Relaxed structures from a DFT study of interstitial H in amorphous In-Zn oxide (In:Zn = 1:2)

They can include metastable forms and reference structures, such as a clean host or a free molecule. Learned potentials proposed many of the starting structures, and made any amorphous part.

A periodic cell (HIn24O84Zn48, charge +1), relaxed in r2SCAN:
157
Lattice="12.4829 0 0 0 12.4829 0 0 0 12.4829" pbc="T T T"
Zn 2.531 0.072 0.075
O 12.251 11.88 0.146
In 4.872 7.928 0.288
O 11.595 2.941 0.647
O 8.089 3.752 0.639
O 2.314 4.55 0.604
In 8.418 8.961 0.698
O 8.951 6.813 0.785
Zn 5.564 11.473 0.771
O 9.449 0.91 0.929
Zn 11.466 0.996 0.863
O 11.297 8.507 0.887
O 7.467 11.099 0.895
O 2.821 7.777 0.952
O 2.259 10.828 1.043
O 2.172 1.667 1.073
O 5.026 2.815 1.128
O 5.688 6.038 1.101
Zn 9.712 2.947 1.289
Zn 4.193 4.605 1.394
O 11.386 5.729 1.385
In 0.458 4.406 1.574
O 5.056 9.692 1.631
Zn 6.769 3.142 1.983
Zn 3.771 1.698 2.184
In 0.528 11.366 2.176
Zn 12.275 7.729 2.321
In 8.316 12.267 2.418
O 4.711 12.436 2.42
O 12.207 0.747 2.712
In 9.637 5.983 2.662
O 8.368 8.926 2.842
In 3.5 10.684 2.791
O 1.043 6.407 2.928
Zn 2.782 7.298 2.854
O 9.75 3.873 3.022
Zn 6.445 9.605 2.983
O 7.416 1.561 3.109
O 3.727 5.577 3.116
Zn 5.722 6.084 3.131
O 12.423 9.643 3.243
O 9.977 11.397 3.217
Zn 1.233 1.69 3.483
O 0.631 3.677 3.496
O 6.211 4.25 3.48
O 1.978 11.838 3.665
O 10.831 7.383 3.789
In 10.303 9.46 3.763
Zn 5.818 0.548 3.915
O 3.056 2.392 3.877
O 5.79 7.875 3.907
O 3.007 8.942 3.946
O 6.882 11.315 3.896
Zn 8.719 2.588 4.146
Zn 10.997 0.203 4.157
Zn 11.325 3.516 4.201
O 8.331 6.143 4.316
In 2.603 4.411 4.413
Zn 7.674 7.896 4.533
Zn 0.113 6.015 4.561
Zn 1.192 9.21 4.722
O 10.45 1.93 4.873
Zn 4.48 8.462 5.297
In 5.879 3.54 5.365
O 5.321 1.481 5.522
O 11.001 4.991 5.519
H 6.57 6.052 5.459
Zn 1.313 12.055 5.492
O 1.02 1.585 5.614
O 0.465 7.659 5.694
Zn 7.224 10.895 5.717
O 7.921 3.132 5.833
O 11.728 12.045 5.838
Zn 11.043 7.515 5.919
O 10.363 9.418 5.912
In 3.094 1.828 6.047
O 1.337 5.085 5.955
O 7.325 9.04 6.046
O 3.91 3.86 6.099
In 8.875 5.141 6.106
O 6.565 5.529 6.275
O 3.783 7.001 6.363
O 1.19 10.27 6.365
O 3.235 12.284 6.514
In 11.588 1.477 6.675
O 4.73 9.902 6.666
Zn 7.984 1.483 6.932
Zn 11.731 10.465 6.923
Zn 5.14 12.452 6.92
Zn 12.198 4.756 7.075
In 1.827 6.867 7.09
O 9.635 6.949 7.11
Zn 8.903 8.761 7.09
O 7.105 12.209 7.067
Zn 5.194 6.295 7.445
In 2.892 10.383 7.53
O 9.773 1.304 7.687
O 11.88 3.142 7.985
Zn 3.31 4.206 7.979
Zn 6.114 9.474 7.99
O 2.623 2.378 8.165
O 8.87 4.663 8.192
O 12.272 6.362 8.367
O 2.081 8.499 8.549
O 5.262 4.582 8.644
O 5.047 0.879 8.718
Zn 9.399 2.942 8.733
O 7.451 2.122 8.796
O 2.518 5.733 8.83
O 5.521 7.683 8.82
O 8.149 9.124 8.815
O 11.636 10.149 8.848
Zn 5.613 2.69 8.914
O 12.163 0.486 9.026
In 9.985 6.287 9.128
In 0.83 2.239 9.232
Zn 7.207 4.924 9.234
In 6.96 0.041 9.415
O 2.726 11.344 9.367
Zn 10.297 0.675 9.502
O 5.942 10.705 9.503
Zn 3.351 0.92 9.558
In 0.183 8.344 9.607
In 3.599 7.513 9.694
Zn 0.7 5.389 9.889
In 9.731 9.932 9.873
O 8.953 11.919 10.029
Zn 7.064 8.031 10.072
O 8.078 6.371 10.242
In 0.744 11.597 10.188
O 10.638 7.998 10.277
Zn 4.332 10.817 10.509
O 9.828 2.369 10.571
O 0.768 3.64 10.743
O 10.848 5.264 10.746
O 1.801 0.914 10.8
O 3.991 2.739 10.829
Zn 4.696 4.541 10.756
O 6.64 4.157 10.966
O 0.751 6.892 11.186
O 3.806 9.049 11.185
O 0.647 9.755 11.163
Zn 11.264 3.485 11.284
O 4.056 6.253 11.307
O 6.991 0.964 11.441
Zn 7.976 2.657 11.38
Zn 2.262 2.829 11.94
O 4.396 12.245 11.919
Zn 5.216 1.666 11.955
O 6.823 8.183 12.006
O 9.594 10.201 11.966
Zn 8.593 12.17 12.013
In 11.029 6.832 12.116
In 7.43 5.703 12.277
Zn 2.259 6.301 12.252
Zn 2.167 9.293 12.313
Zn 11.518 10.118 12.416

A periodic cell (HIn24O84Zn48, charge +1), relaxed in HSE06:
157
Lattice="12.4829 0 0 0 12.4829 0 0 0 12.4829" pbc="T T T"
Zn 2.491 0.043 0.018
In 4.872 7.931 0.269
O 12.21 11.854 0.299
O 8.074 3.747 0.644
O 2.283 4.561 0.612
O 11.592 2.948 0.665
In 8.407 8.954 0.695
O 8.923 6.812 0.806
O 11.328 8.487 0.841
Zn 5.548 11.47 0.774
Zn 11.458 1.005 0.932
O 2.838 7.789 0.927
O 7.463 11.112 0.905
O 9.437 0.91 0.959
O 2.174 1.65 1.004
O 2.255 10.828 1.048
O 5.003 2.805 1.138
O 5.678 6.038 1.081
Zn 9.706 2.965 1.298
Zn 4.176 4.594 1.399
O 11.349 5.714 1.38
In 0.438 4.434 1.588
O 5.051 9.685 1.625
Zn 6.746 3.133 1.99
Zn 3.716 1.675 2.168
In 0.546 11.385 2.214
Zn 12.239 7.764 2.333
In 8.297 12.271 2.427
O 4.684 12.429 2.416
In 9.628 5.996 2.673
O 12.215 0.758 2.781
Zn 2.765 7.295 2.819
O 8.371 8.943 2.83
In 3.496 10.666 2.773
O 1.018 6.436 2.889
O 9.732 3.889 3.034
Zn 6.444 9.607 2.971
O 7.415 1.563 3.12
O 3.708 5.574 3.114
Zn 5.707 6.085 3.111
O 12.381 9.672 3.253
O 9.875 11.429 3.369
O 0.609 3.736 3.514
O 6.197 4.256 3.487
Zn 1.174 1.752 3.573
O 1.989 11.776 3.692
O 10.797 7.415 3.772
In 10.284 9.487 3.787
Zn 5.802 0.546 3.902
O 3.024 2.399 3.872
O 5.801 7.869 3.901
O 2.998 8.929 3.923
O 6.845 11.316 3.888
Zn 10.99 0.218 4.203
Zn 8.719 2.591 4.159
Zn 11.295 3.552 4.221
O 8.345 6.148 4.341
In 2.635 4.408 4.43
Zn 7.672 7.9 4.532
Zn 0.172 6.007 4.552
Zn 1.184 9.21 4.708
O 10.459 1.958 4.91
Zn 4.461 8.43 5.268
In 5.891 3.539 5.362
O 5.316 1.496 5.507
O 11.003 5.037 5.528
H 6.59 6.034 5.452
Zn 1.322 12.056 5.504
O 1.038 1.584 5.643
O 0.469 7.646 5.687
Zn 7.25 10.907 5.692
O 7.92 3.146 5.842
O 1.363 5.086 5.948
Zn 11.031 7.48 5.881
O 10.381 9.398 5.92
O 11.747 12.059 5.873
In 3.108 1.821 6.042
O 3.926 3.844 6.091
In 8.874 5.15 6.125
O 7.36 9.057 6.051
O 6.566 5.525 6.271
O 3.769 6.989 6.363
O 1.205 10.261 6.362
O 3.267 12.286 6.508
O 4.737 9.862 6.632
In 11.594 1.478 6.702
Zn 5.165 0.012 6.933
Zn 7.995 1.49 6.943
Zn 11.743 10.447 6.91
Zn 12.207 4.767 7.069
In 1.823 6.866 7.094
O 9.645 6.939 7.129
Zn 8.921 8.747 7.103
O 7.12 12.215 7.05
Zn 5.189 6.291 7.434
In 2.928 10.36 7.471
O 9.78 1.336 7.701
O 11.936 3.141 7.968
Zn 3.319 4.193 7.974
Zn 6.124 9.461 7.961
O 2.637 2.364 8.159
O 8.868 4.676 8.205
O 12.29 6.359 8.37
O 5.267 4.576 8.644
O 2.08 8.483 8.55
O 5.071 0.874 8.739
O 7.455 2.108 8.807
Zn 9.37 2.951 8.759
O 2.532 5.729 8.817
O 5.524 7.678 8.814
O 8.188 9.114 8.835
O 11.66 10.151 8.853
O 12.163 0.491 8.973
Zn 5.625 2.685 8.978
In 9.982 6.293 9.143
In 0.848 2.222 9.223
Zn 7.202 4.948 9.242
O 2.762 11.304 9.296
In 6.98 0.032 9.418
Zn 10.3 0.689 9.504
Zn 3.355 0.896 9.53
O 5.967 10.704 9.466
In 0.194 8.328 9.62
In 3.605 7.516 9.679
Zn 0.72 5.384 9.883
In 9.748 9.929 9.887
In 0.774 11.535 10.002
O 8.973 11.914 10.041
Zn 7.07 8.037 10.074
O 8.08 6.375 10.269
O 10.658 7.996 10.268
Zn 4.361 10.805 10.48
O 9.835 2.373 10.582
O 1.779 0.833 10.73
O 0.772 3.619 10.724
Zn 4.7 4.554 10.744
O 3.992 2.747 10.822
O 10.845 5.271 10.751
O 6.643 4.16 10.965
O 0.656 9.798 11.134
O 0.758 6.887 11.176
O 3.813 9.047 11.164
Zn 11.276 3.489 11.294
O 4.051 6.263 11.289
O 6.984 0.96 11.433
Zn 7.971 2.649 11.391
Zn 2.264 2.847 11.933
O 4.39 12.228 11.897
Zn 5.192 1.65 11.958
O 6.814 8.21 12.008
O 9.585 10.177 11.969
Zn 8.589 12.171 12.026
In 11.036 6.823 12.114
Zn 2.267 6.31 12.249
In 7.431 5.689 12.288
Zn 2.179 9.319 12.296
Zn 11.524 10.124 12.407

A periodic cell (HIn24O84Zn48, charge +1), relaxed in r2SCAN:
157
Lattice="12.4829 0 0 0 12.4829 0 0 0 12.4829" pbc="T T T"
Zn 2.542 0.061 0.047
O 12.262 11.889 0.088
In 4.889 7.928 0.295
O 11.617 2.94 0.63
O 8.107 3.754 0.628
O 2.347 4.539 0.601
In 8.434 8.956 0.709
Zn 11.478 0.996 0.835
O 8.976 6.816 0.791
Zn 5.593 11.463 0.767
O 9.465 0.911 0.925
O 2.837 7.774 0.948
O 11.314 8.499 0.881
O 7.489 11.09 0.904
O 2.201 1.666 1.023
O 2.25 10.826 1.02
O 5.034 2.82 1.11
O 5.706 6.041 1.12
Zn 9.736 2.954 1.284
O 11.398 5.723 1.395
Zn 4.217 4.605 1.479
In 0.473 4.4 1.565
O 5.06 9.704 1.621
Zn 6.788 3.139 1.969
Zn 3.764 1.71 2.178
In 0.531 11.362 2.166
Zn 12.275 7.724 2.323
In 8.325 12.276 2.419
O 4.729 12.459 2.407
O 12.209 0.739 2.684
In 9.63 5.981 2.677
In 3.503 10.723 2.756
O 1.054 6.415 2.935
Zn 2.789 7.311 2.852
O 8.356 8.899 2.852
O 9.746 3.871 3.013
Zn 6.467 9.61 2.97
O 7.425 1.565 3.098
O 3.733 5.602 3.147
Zn 5.753 6.093 3.201
O 12.398 9.652 3.232
O 9.97 11.395 3.227
O 6.163 4.23 3.444
Zn 1.207 1.691 3.51
O 0.613 3.682 3.495
O 1.979 11.868 3.651
O 10.823 7.381 3.78
In 10.274 9.451 3.763
Zn 5.826 0.573 3.919
O 3.036 2.404 3.854
O 5.744 7.928 3.889
O 2.958 8.996 3.892
O 6.879 11.323 3.897
Zn 11.009 0.199 4.146
Zn 8.731 2.583 4.151
Zn 11.303 3.562 4.224
O 8.286 6.113 4.296
In 2.578 4.421 4.407
Zn 0.101 6.026 4.557
Zn 7.575 7.814 4.605
Zn 1.152 9.204 4.711
O 10.474 1.932 4.855
Zn 4.418 8.619 5.211
In 5.881 3.598 5.364
O 5.309 1.498 5.526
O 10.949 5.036 5.525
Zn 1.321 12.058 5.494
O 1.02 1.59 5.612
O 0.424 7.667 5.699
Zn 7.217 10.878 5.704
O 7.918 3.097 5.822
O 11.731 12.04 5.834
Zn 10.99 7.463 5.899
O 10.349 9.405 5.908
In 3.103 1.842 6.028
O 1.313 5.098 5.951
O 3.88 3.88 6.075
In 8.718 5.165 6.146
O 7.278 9.013 6.089
O 3.723 7.153 6.279
O 1.187 10.263 6.35
O 6.533 5.356 6.52
O 3.195 12.304 6.561
In 11.573 1.474 6.666
O 4.737 9.983 6.657
Zn 11.727 10.452 6.912
Zn 5.131 12.443 6.906
Zn 7.941 1.485 6.958
Zn 12.152 4.761 7.058
Zn 5.385 6.738 7.051
In 1.807 6.872 7.078
O 9.587 6.947 7.122
Zn 8.904 8.775 7.093
O 7.103 12.178 7.074
In 2.87 10.363 7.531
O 9.758 1.29 7.685
H 5.789 4.637 7.665
O 11.895 3.134 7.967
Zn 3.34 4.215 7.96
Zn 6.134 9.543 7.987
O 2.662 2.373 8.162
O 8.912 4.643 8.228
O 12.281 6.355 8.369
O 2.096 8.482 8.545
O 5.338 4.411 8.552
O 5.053 0.765 8.746
Zn 9.381 2.909 8.745
O 5.547 7.712 8.747
O 7.429 2.089 8.843
O 2.55 5.734 8.802
O 8.178 9.148 8.818
O 11.657 10.146 8.845
O 12.176 0.488 9.032
In 10.002 6.288 9.129
In 0.852 2.241 9.199
Zn 5.567 2.568 9.203
Zn 7.263 4.918 9.27
Zn 3.303 0.791 9.433
O 2.705 11.289 9.385
In 6.987 12.475 9.423
Zn 10.311 0.669 9.498
In 3.649 7.471 9.645
In 0.204 8.339 9.608
O 5.994 10.644 9.581
Zn 0.732 5.388 9.873
In 9.763 9.925 9.882
O 8.981 11.908 10.04
Zn 7.074 8.065 10.059
O 8.085 6.397 10.249
In 0.72 11.601 10.226
O 10.662 7.991 10.281
Zn 4.342 10.783 10.513
O 9.844 2.353 10.582
O 0.799 3.638 10.721
O 1.843 0.923 10.765
O 4.106 2.743 10.798
O 10.85 5.259 10.752
O 6.652 4.171 10.974
Zn 4.727 4.524 11.042
O 0.772 6.875 11.182
O 3.819 9.007 11.16
O 0.655 9.739 11.168
Zn 11.285 3.481 11.266
O 4.081 6.257 11.307
Zn 7.998 2.634 11.4
O 7.005 0.945 11.46
Zn 2.276 2.816 11.903
O 4.408 12.21 11.922
Zn 5.221 1.598 11.998
O 6.838 8.178 12.005
O 9.611 10.195 11.976
Zn 8.622 12.156 12.02
In 11.049 6.82 12.119
In 7.455 5.728 12.287
Zn 2.274 6.298 12.257
Zn 2.186 9.275 12.295
Zn 11.535 10.109 12.42

A periodic cell (HIn24O84Zn48, charge +1), relaxed in HSE06:
157
Lattice="12.4829 0 0 0 12.4829 0 0 0 12.4829" pbc="T T T"
In 4.887 7.932 0.275
O 12.222 11.86 0.273
O 8.091 3.752 0.634
O 2.311 4.552 0.616
O 11.613 2.947 0.653
In 8.42 8.952 0.704
O 8.951 6.819 0.81
O 11.357 8.479 0.829
Zn 5.574 11.461 0.77
Zn 11.464 1.005 0.918
O 2.851 7.786 0.922
O 7.483 11.103 0.912
O 9.446 0.914 0.956
O 2.202 1.643 0.953
O 2.247 10.824 1.026
O 5.011 2.809 1.124
O 5.692 6.038 1.093
Zn 9.728 2.974 1.296
O 11.357 5.707 1.388
Zn 4.195 4.59 1.486
In 0.45 4.43 1.585
O 5.055 9.696 1.614
Zn 6.763 3.131 1.98
Zn 3.708 1.681 2.16
In 0.546 11.387 2.206
Zn 12.239 7.763 2.335
In 8.303 12.279 2.428
O 4.703 12.451 2.404
In 9.623 5.993 2.687
In 3.496 10.706 2.736
O 12.212 0.757 2.765
Zn 2.768 7.307 2.814
O 8.361 8.923 2.837
O 1.026 6.442 2.893
O 9.729 3.886 3.027
Zn 6.465 9.614 2.957
O 7.425 1.568 3.111
O 3.712 5.599 3.143
Zn 5.734 6.096 3.171
O 12.357 9.684 3.244
O 9.868 11.428 3.379
O 0.594 3.744 3.518
O 6.155 4.242 3.452
Zn 1.151 1.754 3.592
O 1.995 11.818 3.673
O 3.006 2.411 3.847
O 10.791 7.416 3.758
In 10.255 9.479 3.789
Zn 5.81 0.574 3.904
O 5.76 7.92 3.875
O 2.95 8.982 3.868
O 6.84 11.325 3.889
Zn 10.996 0.215 4.197
Zn 8.732 2.586 4.166
Zn 11.274 3.595 4.248
O 8.313 6.125 4.327
In 2.608 4.418 4.424
Zn 0.162 6.017 4.549
Zn 7.576 7.822 4.601
Zn 1.144 9.2 4.696
O 10.482 1.962 4.901
Zn 4.405 8.575 5.174
In 5.894 3.605 5.363
O 5.309 1.52 5.508
O 10.966 5.088 5.531
Zn 1.331 12.06 5.5
O 1.04 1.587 5.646
O 0.429 7.653 5.692
Zn 7.231 10.889 5.683
O 7.919 3.114 5.832
O 1.346 5.099 5.949
Zn 10.975 7.419 5.859
O 10.369 9.38 5.917
O 11.751 12.054 5.869
In 3.116 1.834 6.02
O 3.895 3.861 6.07
O 7.318 9.031 6.09
In 8.703 5.177 6.17
O 3.713 7.132 6.273
O 1.208 10.257 6.342
O 6.527 5.345 6.538
O 4.754 9.928 6.614
O 3.24 12.305 6.552
In 11.582 1.474 6.698
Zn 5.164 0.02 6.918
Zn 11.742 10.429 6.892
Zn 7.96 1.492 6.965
Zn 12.167 4.769 7.054
Zn 5.362 6.717 7.069
In 1.806 6.872 7.079
O 9.592 6.934 7.142
Zn 8.924 8.76 7.107
O 7.118 12.189 7.058
In 2.92 10.335 7.457
O 9.766 1.32 7.7
H 5.79 4.618 7.677
O 11.948 3.136 7.956
Zn 3.341 4.201 7.954
Zn 6.148 9.529 7.959
O 2.668 2.357 8.156
O 8.911 4.655 8.244
O 12.294 6.352 8.373
O 2.094 8.469 8.54
O 5.339 4.399 8.556
O 5.079 0.774 8.766
Zn 9.358 2.919 8.772
O 2.562 5.732 8.789
O 5.545 7.708 8.751
O 8.215 9.139 8.839
O 11.684 10.148 8.847
O 7.44 2.077 8.853
O 12.172 0.493 8.966
In 10.006 6.29 9.141
In 0.868 2.222 9.196
Zn 5.588 2.569 9.239
Zn 7.262 4.944 9.279
O 2.753 11.246 9.297
Zn 3.308 0.764 9.387
In 7.007 12.474 9.426
Zn 10.313 0.682 9.501
O 6.015 10.652 9.537
In 3.645 7.474 9.637
In 0.217 8.318 9.621
Zn 0.747 5.378 9.867
In 9.78 9.922 9.896
In 0.757 11.523 9.997
Zn 7.082 8.07 10.063
O 8.999 11.903 10.054
O 8.092 6.401 10.278
O 10.682 7.99 10.269
Zn 4.372 10.774 10.487
O 9.852 2.357 10.594
O 1.811 0.823 10.685
O 0.806 3.614 10.708
O 4.092 2.758 10.809
O 10.857 5.265 10.757
O 6.657 4.176 10.971
Zn 4.739 4.535 11.028
O 3.823 9.007 11.141
O 0.665 9.788 11.132
O 0.784 6.872 11.168
Zn 11.296 3.483 11.282
O 4.074 6.263 11.287
Zn 7.994 2.624 11.415
O 6.991 0.945 11.453
Zn 2.279 2.841 11.904
O 4.396 12.192 11.902
Zn 5.187 1.584 12
O 6.828 8.201 12.009
O 9.603 10.171 11.978
Zn 8.618 12.157 12.034
In 11.052 6.812 12.118
In 7.457 5.716 12.3
Zn 2.282 6.305 12.254
Zn 2.194 9.304 12.278
Zn 11.543 10.119 12.41
Zn 2.487 0.026 12.464

A periodic cell (HIn24O84Zn48, charge -1), relaxed in r2SCAN:
157
Lattice="12.4829 0 0 0 12.4829 0 0 0 12.4829" pbc="T T T"
Zn 2.511 12.46 0.031
O 12.23 11.87 0.217
In 4.851 7.909 0.256
O 11.597 2.942 0.614
O 8.081 3.781 0.626
O 11.86 8.39 0.633
In 8.258 9.066 0.612
O 2.289 4.498 0.651
O 8.926 6.894 0.77
O 7.457 11.184 0.764
Zn 5.538 11.436 0.775
O 9.437 0.933 0.946
Zn 11.457 1.002 0.89
O 2.834 7.728 0.944
O 2.265 10.737 1.008
O 2.165 1.556 1.079
O 5.039 2.785 1.118
O 5.693 6.058 1.141
Zn 9.722 2.988 1.264
Zn 4.219 4.565 1.419
O 11.245 5.685 1.374
In 0.397 4.476 1.581
O 5.136 9.637 1.643
Zn 6.785 3.107 1.975
Zn 3.782 1.647 2.155
In 0.553 11.361 2.161
Zn 12.268 7.806 2.366
In 8.255 12.225 2.408
O 4.726 12.401 2.413
O 12.213 0.736 2.721
In 9.574 6.019 2.715
O 8.367 9.049 2.67
In 3.526 10.608 2.745
Zn 2.754 7.241 2.823
O 0.994 6.381 2.862
O 9.708 3.871 3.003
O 7.412 1.532 3.108
O 3.717 5.547 3.107
Zn 6.5 9.43 3.102
Zn 5.722 6.058 3.163
O 12.317 9.701 3.235
O 9.879 11.471 3.33
Zn 1.243 1.71 3.429
O 6.22 4.228 3.441
O 0.615 3.656 3.458
O 2.02 11.763 3.623
O 10.773 7.491 3.68
O 3.079 2.391 3.817
In 10.148 9.502 3.767
Zn 5.807 0.544 3.94
O 2.92 8.892 3.896
O 6.808 11.255 3.907
O 5.713 7.841 3.951
Zn 8.716 2.593 4.14
Zn 10.994 0.255 4.161
Zn 11.302 3.582 4.187
In 2.591 4.387 4.413
O 8.388 6.163 4.387
Zn 0.167 6.007 4.545
Zn 1.109 9.21 4.684
O 10.479 1.987 4.886
Zn 7.101 7.301 5.227
Zn 4.316 8.39 5.275
In 5.922 3.693 5.396
O 11.012 5.16 5.362
Zn 1.327 12.038 5.425
O 1.093 1.517 5.514
O 5.374 1.548 5.523
O 0.382 7.675 5.653
Zn 7.051 10.758 5.717
O 7.935 3.11 5.837
Zn 10.909 7.442 5.786
O 11.722 12.06 5.825
O 1.305 5.073 5.91
O 10.301 9.416 5.896
In 3.142 1.801 5.989
O 3.903 3.847 6.056
In 8.82 5.129 6.206
O 6.562 5.629 6.223
O 3.73 6.917 6.342
O 7.192 8.947 6.262
O 1.177 10.29 6.314
O 3.328 12.251 6.425
O 4.69 9.837 6.57
In 11.669 1.49 6.662
Zn 11.707 10.447 6.849
Zn 5.188 0.03 6.913
Zn 8.07 1.397 6.856
O 7.137 12.154 7.02
Zn 11.944 4.781 7.088
In 1.76 6.833 7.052
O 9.529 7.004 7.121
Zn 8.9 8.838 7.136
Zn 5.185 6.222 7.419
In 2.903 10.373 7.455
O 9.837 1.381 7.665
O 12.355 3.083 7.767
Zn 3.244 4.147 7.916
O 10.04 4.559 7.895
H 7.72 4.384 8.022
Zn 6 9.357 7.96
O 2.746 2.27 8.142
O 12.313 6.465 8.335
O 2.122 8.522 8.433
O 5.129 0.884 8.723
O 7.517 2.005 8.741
Zn 5.746 2.701 8.704
Zn 9.224 3.052 8.675
O 5.101 4.486 8.674
O 2.483 5.668 8.75
O 5.465 7.596 8.85
O 11.658 10.168 8.784
O 8.229 9.144 8.904
O 12.153 0.538 9.025
In 10.107 6.31 9.089
In 0.955 2.217 9.24
Zn 7.13 5.014 9.293
O 2.78 11.359 9.28
O 5.92 10.657 9.427
In 6.989 12.453 9.387
Zn 10.281 0.799 9.483
In 0.238 8.367 9.535
Zn 3.444 0.94 9.597
In 3.453 7.42 9.735
Zn 0.736 5.414 9.877
In 9.814 9.958 9.905
Zn 7.093 7.973 9.986
In 0.781 11.588 10.016
O 9.012 11.953 10.068
O 8.207 6.336 10.233
O 10.718 8.011 10.285
O 9.785 2.498 10.534
Zn 4.32 10.751 10.47
O 0.801 3.627 10.741
Zn 4.624 4.438 10.701
O 1.815 0.842 10.787
O 11.127 5.37 10.75
O 3.904 2.665 10.909
O 1.339 7.046 10.865
O 6.601 4.227 10.99
O 0.674 9.825 11.057
Zn 11.292 3.519 11.245
O 3.785 9.018 11.175
O 4.133 6.18 11.318
O 6.988 1.017 11.388
Zn 7.941 2.727 11.359
Zn 5.205 1.627 11.943
O 6.79 8.122 11.92
O 4.403 12.192 11.886
Zn 2.208 2.775 12.004
O 9.674 10.125 12.002
Zn 8.599 12.309 11.992
In 10.84 6.867 12.164
In 7.388 5.741 12.303
Zn 2.343 6.207 12.271
Zn 2.077 9.176 12.267
Zn 11.593 10.101 12.381

A periodic cell (HIn24O84Zn48, charge -1), relaxed in HSE06:
157
Lattice="12.4829 0 0 0 12.4829 0 0 0 12.4829" pbc="T T T"
Zn 2.51 12.454 0.005
In 4.855 7.91 0.237
O 12.199 11.843 0.292
O 11.595 2.947 0.627
O 8.071 3.779 0.626
O 2.254 4.514 0.643
O 11.904 8.358 0.599
In 8.255 9.067 0.608
O 8.917 6.884 0.775
O 7.465 11.195 0.773
Zn 5.536 11.433 0.788
Zn 11.457 1.002 0.927
O 2.854 7.736 0.931
O 9.435 0.932 0.969
O 2.165 1.551 1.042
O 2.264 10.742 1.007
O 5.02 2.781 1.131
O 5.687 6.058 1.122
Zn 9.716 2.997 1.271
Zn 4.195 4.56 1.41
O 11.226 5.682 1.379
In 0.382 4.493 1.592
O 5.134 9.63 1.64
Zn 6.768 3.106 1.982
Zn 3.747 1.632 2.154
In 0.567 11.367 2.178
Zn 12.242 7.814 2.359
In 8.254 12.224 2.415
O 4.705 12.391 2.418
In 9.571 6.023 2.725
O 8.378 9.069 2.652
In 3.521 10.593 2.728
O 12.221 0.73 2.755
O 0.979 6.395 2.849
Zn 2.74 7.236 2.8
O 9.694 3.882 3.009
O 7.416 1.528 3.109
O 3.701 5.538 3.099
Zn 5.701 6.057 3.142
Zn 6.505 9.425 3.093
O 12.296 9.713 3.228
O 9.818 11.483 3.424
Zn 1.201 1.75 3.484
O 0.597 3.69 3.466
O 6.223 4.237 3.453
O 2.024 11.712 3.637
O 10.752 7.509 3.662
O 3.055 2.397 3.819
In 10.144 9.512 3.772
Zn 5.807 0.537 3.934
O 2.921 8.884 3.878
O 6.798 11.251 3.9
O 5.727 7.832 3.951
Zn 8.712 2.598 4.147
Zn 10.994 0.252 4.183
Zn 11.279 3.604 4.2
In 2.61 4.385 4.422
O 8.418 6.166 4.413
Zn 0.199 6.004 4.55
Zn 1.108 9.21 4.673
O 10.482 1.995 4.896
Zn 7.106 7.296 5.23
Zn 4.31 8.38 5.26
In 5.933 3.695 5.396
O 11.027 5.184 5.37
Zn 1.338 12.039 5.432
O 1.103 1.517 5.535
O 5.368 1.554 5.513
O 0.387 7.669 5.652
Zn 7.093 10.77 5.704
O 7.933 3.116 5.844
Zn 10.9 7.425 5.765
O 11.737 12.07 5.847
O 1.336 5.075 5.904
O 10.301 9.404 5.891
In 3.15 1.798 5.985
O 3.919 3.834 6.047
In 8.81 5.136 6.23
O 6.572 5.625 6.236
O 3.722 6.915 6.338
O 7.2 8.959 6.259
O 1.181 10.284 6.31
O 3.333 12.258 6.431
O 4.673 9.82 6.564
In 11.664 1.492 6.663
Zn 11.708 10.435 6.841
Zn 5.193 0.051 6.923
Zn 8.079 1.4 6.87
O 7.14 12.16 7.011
Zn 11.94 4.785 7.097
In 1.762 6.834 7.051
O 9.537 6.996 7.137
Zn 8.899 8.819 7.141
Zn 5.176 6.225 7.413
In 2.904 10.364 7.434
O 9.846 1.38 7.671
O 12.35 3.077 7.759
Zn 3.248 4.142 7.906
O 10.032 4.569 7.902
Zn 5.992 9.357 7.945
H 7.712 4.343 8.034
O 2.732 2.27 8.135
O 12.322 6.456 8.338
O 2.115 8.516 8.429
O 5.14 0.89 8.733
Zn 5.773 2.702 8.72
Zn 9.245 3.046 8.681
O 5.105 4.479 8.666
O 2.499 5.674 8.736
O 7.532 1.99 8.753
O 5.465 7.598 8.85
O 11.656 10.159 8.785
O 8.251 9.144 8.915
O 12.155 0.531 9.026
In 10.117 6.31 9.098
In 0.947 2.206 9.225
O 2.79 11.34 9.249
Zn 7.133 5.041 9.292
O 5.934 10.667 9.41
In 6.995 12.454 9.391
Zn 10.278 0.787 9.486
In 0.243 8.364 9.542
Zn 3.445 0.956 9.584
In 3.45 7.424 9.728
Zn 0.749 5.415 9.868
In 9.823 9.949 9.913
Zn 7.099 7.982 9.989
In 0.803 11.571 9.951
O 9.013 11.942 10.089
O 8.214 6.344 10.241
O 10.735 8.002 10.279
O 9.793 2.496 10.539
Zn 4.332 10.752 10.452
O 0.794 3.614 10.713
Zn 4.633 4.448 10.682
O 1.812 0.814 10.751
O 11.12 5.378 10.765
O 1.354 7.05 10.842
O 3.901 2.677 10.908
O 6.608 4.241 10.987
O 0.681 9.849 11.039
O 3.794 9.016 11.161
Zn 11.297 3.525 11.255
O 4.131 6.188 11.304
O 6.981 1.028 11.382
Zn 7.94 2.735 11.352
Zn 5.19 1.627 11.946
O 6.791 8.135 11.928
O 4.412 12.184 11.881
Zn 2.201 2.786 11.993
O 9.683 10.068 11.996
Zn 8.577 12.34 12.002
In 10.826 6.866 12.17
In 7.389 5.734 12.308
Zn 2.349 6.223 12.262
Zn 2.088 9.19 12.254
Zn 11.603 10.082 12.378
